Relaxed structures from a DFT study of HCl adsorbed on Al/Ni-terminated NiAl(110)

They can include metastable forms and reference structures, such as a clean host or a free molecule. Learned potentials proposed many of the starting structures, and made any amorphous part.

A slab (Al32ClHNi32), relaxed in rev-vdW-DF2 with the first 32 atoms held:
66
Lattice="9.9787 0 0 -3.3262 9.408 0 0 0 22.5" pbc="T T F"
Ni 0 0 6
Al 2.495 0 6
Ni 4.989 0 6
Al 7.484 0 6
Al -0.832 2.352 6
Ni 1.663 2.352 6
Al 4.158 2.352 6
Ni 6.652 2.352 6
Ni -1.663 4.704 6
Al 0.832 4.704 6
Ni 3.326 4.704 6
Al 5.821 4.704 6
Al -2.495 7.056 6
Ni 0 7.056 6
Al 2.495 7.056 6
Ni 4.989 7.056 6
Al 0.832 1.176 8.037
Ni 3.326 1.176 8.037
Al 5.821 1.176 8.037
Ni 8.316 1.176 8.037
Ni 0 3.528 8.037
Al 2.495 3.528 8.037
Ni 4.989 3.528 8.037
Al 7.484 3.528 8.037
Al -0.832 5.88 8.037
Ni 1.663 5.88 8.037
Al 4.158 5.88 8.037
Ni 6.653 5.88 8.037
Ni -1.663 8.232 8.037
Al 0.832 8.232 8.037
Ni 3.326 8.232 8.037
Al 5.821 8.232 8.037
Ni 0 0 10.03
Ni 4.989 0.001 10.03
Ni 1.663 2.351 10.03
Ni 6.652 2.352 10.03
Ni -1.664 4.704 10.03
Ni 3.325 4.705 10.027
Ni 0.002 7.055 10.027
Ni 4.99 7.056 10.03
Al 2.495 0 10.058
Al 7.485 0.001 10.059
Al -0.832 2.352 10.06
Al 4.158 2.352 10.058
Al 0.83 4.701 10.056
Al 5.821 4.704 10.058
Al -2.495 7.056 10.058
Al 2.497 7.059 10.056
Ni 3.326 1.176 11.981
Ni 8.316 1.176 11.982
Ni 0 3.529 11.981
Ni 4.99 3.527 11.979
Ni 1.663 5.879 11.979
Ni 6.653 5.88 11.981
Ni -1.664 8.233 11.979
Ni 3.326 8.232 11.981
Al 0.831 1.176 12.165
Al 5.821 1.176 12.165
Al 2.497 3.529 12.161
Al 7.485 3.528 12.165
Al -0.832 5.882 12.161
Al 4.158 5.878 12.161
Al 0.83 8.231 12.161
Al 5.821 8.232 12.165
H 1.657 5.869 14.256
Cl 1.67 5.884 15.581

A slab (Al32ClHNi32), relaxed in rev-vdW-DF2 with the first 32 atoms held:
66
Lattice="9.9787 0 0 -3.3262 9.408 0 0 0 22.5" pbc="T T F"
Ni 0 0 6
Al 2.495 0 6
Ni 4.989 0 6
Al 7.484 0 6
Al -0.832 2.352 6
Ni 1.663 2.352 6
Al 4.158 2.352 6
Ni 6.652 2.352 6
Ni -1.663 4.704 6
Al 0.832 4.704 6
Ni 3.326 4.704 6
Al 5.821 4.704 6
Al -2.495 7.056 6
Ni 0 7.056 6
Al 2.495 7.056 6
Ni 4.989 7.056 6
Al 0.832 1.176 8.037
Ni 3.326 1.176 8.037
Al 5.821 1.176 8.037
Ni 8.316 1.176 8.037
Ni 0 3.528 8.037
Al 2.495 3.528 8.037
Ni 4.989 3.528 8.037
Al 7.484 3.528 8.037
Al -0.832 5.88 8.037
Ni 1.663 5.88 8.037
Al 4.158 5.88 8.037
Ni 6.653 5.88 8.037
Ni -1.663 8.232 8.037
Al 0.832 8.232 8.037
Ni 3.326 8.232 8.037
Al 5.821 8.232 8.037
Ni 0 0 10.03
Ni 1.663 2.352 10.03
Ni 6.653 2.353 10.03
Ni -1.663 4.704 10.03
Ni 3.326 4.703 10.03
Ni -0.001 7.056 10.03
Ni 4.988 7.057 10.027
Ni 1.665 9.407 10.027
Al 2.494 0 10.058
Al 7.486 0.003 10.056
Al -0.831 2.353 10.059
Al 4.158 2.352 10.058
Al 0.831 4.704 10.059
Al 5.821 4.704 10.058
Al -2.495 7.056 10.058
Al 2.493 7.053 10.056
Ni 3.325 1.177 11.979
Ni 8.315 1.176 11.981
Ni 0 3.528 11.982
Ni 4.989 3.528 11.981
Ni 1.663 5.881 11.981
Ni 6.653 5.88 11.979
Ni -1.664 8.232 11.981
Ni 3.325 8.231 11.979
Al 0.831 1.176 12.165
Al 5.819 1.176 12.161
Al 2.494 3.529 12.165
Al 7.484 3.528 12.165
Al -0.831 5.88 12.165
Al 4.159 5.881 12.161
Al 0.831 8.234 12.161
Al 5.82 8.23 12.162
H 3.288 8.229 14.259
Cl 3.259 8.25 15.584

A slab (Al32ClHNi32), relaxed in rev-vdW-DF2 with the first 32 atoms held:
66
Lattice="9.9787 0 0 -3.3262 9.408 0 0 0 22.5" pbc="T T F"
Ni 0 0 6
Al 2.495 0 6
Ni 4.989 0 6
Al 7.484 0 6
Al -0.832 2.352 6
Ni 1.663 2.352 6
Al 4.158 2.352 6
Ni 6.652 2.352 6
Ni -1.663 4.704 6
Al 0.832 4.704 6
Ni 3.326 4.704 6
Al 5.821 4.704 6
Al -2.495 7.056 6
Ni 0 7.056 6
Al 2.495 7.056 6
Ni 4.989 7.056 6
Al 0.832 1.176 8.037
Ni 3.326 1.176 8.037
Al 5.821 1.176 8.037
Ni 8.316 1.176 8.037
Ni 0 3.528 8.037
Al 2.495 3.528 8.037
Ni 4.989 3.528 8.037
Al 7.484 3.528 8.037
Al -0.832 5.88 8.037
Ni 1.663 5.88 8.037
Al 4.158 5.88 8.037
Ni 6.653 5.88 8.037
Ni -1.663 8.232 8.037
Al 0.832 8.232 8.037
Ni 3.326 8.232 8.037
Al 5.821 8.232 8.037
Ni 0.001 0 10.03
Ni 1.663 2.352 10.03
Ni 6.652 2.353 10.03
Ni -1.664 4.704 10.03
Ni 3.326 4.704 10.03
Ni 0 7.056 10.03
Ni 4.988 7.057 10.027
Ni 1.665 9.407 10.027
Al 2.495 0 10.058
Al 7.486 0.003 10.056
Al -0.831 2.352 10.06
Al 4.158 2.352 10.058
Al 0.831 4.703 10.059
Al 5.821 4.704 10.058
Al -2.495 7.056 10.058
Al 2.493 7.053 10.057
Ni 3.325 1.177 11.979
Ni 8.315 1.175 11.981
Ni 0 3.528 11.982
Ni 4.989 3.529 11.981
Ni 1.663 5.88 11.981
Ni 6.653 5.879 11.979
Ni -1.663 8.232 11.981
Ni 3.328 8.235 11.979
Al 0.831 1.176 12.165
Al 5.819 1.176 12.161
Al 2.494 3.528 12.165
Al 7.484 3.528 12.165
Al -0.831 5.88 12.165
Al 4.159 5.882 12.162
Al 0.832 8.234 12.162
Al 5.822 8.23 12.161
H 3.376 8.323 14.26
Cl 3.372 8.335 15.585

A slab (Al32ClHNi32), relaxed in rev-vdW-DF2 with the first 32 atoms held:
66
Lattice="9.9787 0 0 -3.3262 9.408 0 0 0 22.5" pbc="T T F"
Ni 0 0 6
Al 2.495 0 6
Ni 4.989 0 6
Al 7.484 0 6
Al -0.832 2.352 6
Ni 1.663 2.352 6
Al 4.158 2.352 6
Ni 6.652 2.352 6
Ni -1.663 4.704 6
Al 0.832 4.704 6
Ni 3.326 4.704 6
Al 5.821 4.704 6
Al -2.495 7.056 6
Ni 0 7.056 6
Al 2.495 7.056 6
Ni 4.989 7.056 6
Al 0.832 1.176 8.037
Ni 3.326 1.176 8.037
Al 5.821 1.176 8.037
Ni 8.316 1.176 8.037
Ni 0 3.528 8.037
Al 2.495 3.528 8.037
Ni 4.989 3.528 8.037
Al 7.484 3.528 8.037
Al -0.832 5.88 8.037
Ni 1.663 5.88 8.037
Al 4.158 5.88 8.037
Ni 6.653 5.88 8.037
Ni -1.663 8.232 8.037
Al 0.832 8.232 8.037
Ni 3.326 8.232 8.037
Al 5.821 8.232 8.037
Ni 4.99 0 10.03
Ni 1.663 2.353 10.03
Ni 6.653 2.352 10.03
Ni -1.663 4.704 10.03
Ni 3.326 4.704 10.03
Ni -0.002 7.057 10.027
Ni 4.989 7.056 10.03
Ni -3.325 9.407 10.027
Al 2.497 0.003 10.056
Al 7.484 0 10.058
Al -0.832 2.352 10.058
Al 4.158 2.353 10.059
Al 0.831 4.704 10.058
Al 5.82 4.704 10.059
Al 2.495 7.056 10.058
Al 7.482 7.053 10.056
Ni 3.326 1.176 11.981
Ni 8.314 1.177 11.979
Ni 0 3.529 11.981
Ni 4.989 3.528 11.982
Ni 1.664 5.88 11.979
Ni 6.652 5.88 11.981
Ni -1.663 8.233 11.979
Ni 3.326 8.232 11.981
Al 0.829 1.176 12.161
Al 5.82 1.176 12.165
Al 2.495 3.528 12.165
Al 7.484 3.528 12.165
Al -0.83 5.881 12.162
Al 4.158 5.88 12.165
Al 0.832 8.23 12.161
Al 5.821 8.234 12.161
H -1.655 8.279 14.256
Cl -1.669 8.295 15.581

A slab (Al32ClHNi32), relaxed in rev-vdW-DF2 with the first 32 atoms held:
66
Lattice="9.9787 0 0 -3.3262 9.408 0 0 0 22.5" pbc="T T F"
Ni 0 0 6
Al 2.495 0 6
Ni 4.989 0 6
Al 7.484 0 6
Al -0.832 2.352 6
Ni 1.663 2.352 6
Al 4.158 2.352 6
Ni 6.652 2.352 6
Ni -1.663 4.704 6
Al 0.832 4.704 6
Ni 3.326 4.704 6
Al 5.821 4.704 6
Al -2.495 7.056 6
Ni 0 7.056 6
Al 2.495 7.056 6
Ni 4.989 7.056 6
Al 0.832 1.176 8.037
Ni 3.326 1.176 8.037
Al 5.821 1.176 8.037
Ni 8.316 1.176 8.037
Ni 0 3.528 8.037
Al 2.495 3.528 8.037
Ni 4.989 3.528 8.037
Al 7.484 3.528 8.037
Al -0.832 5.88 8.037
Ni 1.663 5.88 8.037
Al 4.158 5.88 8.037
Ni 6.653 5.88 8.037
Ni -1.663 8.232 8.037
Al 0.832 8.232 8.037
Ni 3.326 8.232 8.037
Al 5.821 8.232 8.037
Ni 0.001 0 10.03
Ni 1.664 2.352 10.03
Ni 6.653 2.352 10.03
Ni -1.663 4.704 10.03
Ni 3.327 4.703 10.03
Ni 0 7.055 10.03
Ni 4.988 7.057 10.027
Ni 1.665 9.407 10.027
Al 2.495 0 10.058
Al 7.487 0.003 10.056
Al -0.831 2.352 10.059
Al 4.158 2.352 10.058
Al 0.832 4.703 10.059
Al 5.821 4.704 10.058
Al -2.494 7.056 10.058
Al 2.493 7.053 10.056
Ni 3.326 1.176 11.979
Ni 8.316 1.175 11.981
Ni 0.001 3.527 11.982
Ni 4.99 3.527 11.981
Ni 1.664 5.88 11.981
Ni 6.654 5.879 11.979
Ni -1.662 8.232 11.981
Ni 3.327 8.231 11.978
Al 0.832 1.176 12.165
Al 5.82 1.175 12.161
Al 2.495 3.528 12.165
Al 7.485 3.527 12.165
Al -0.83 5.88 12.165
Al 4.16 5.88 12.161
Al 0.832 8.233 12.161
Al 5.822 8.23 12.161
H 3.311 8.207 14.258
Cl 3.308 8.199 15.583
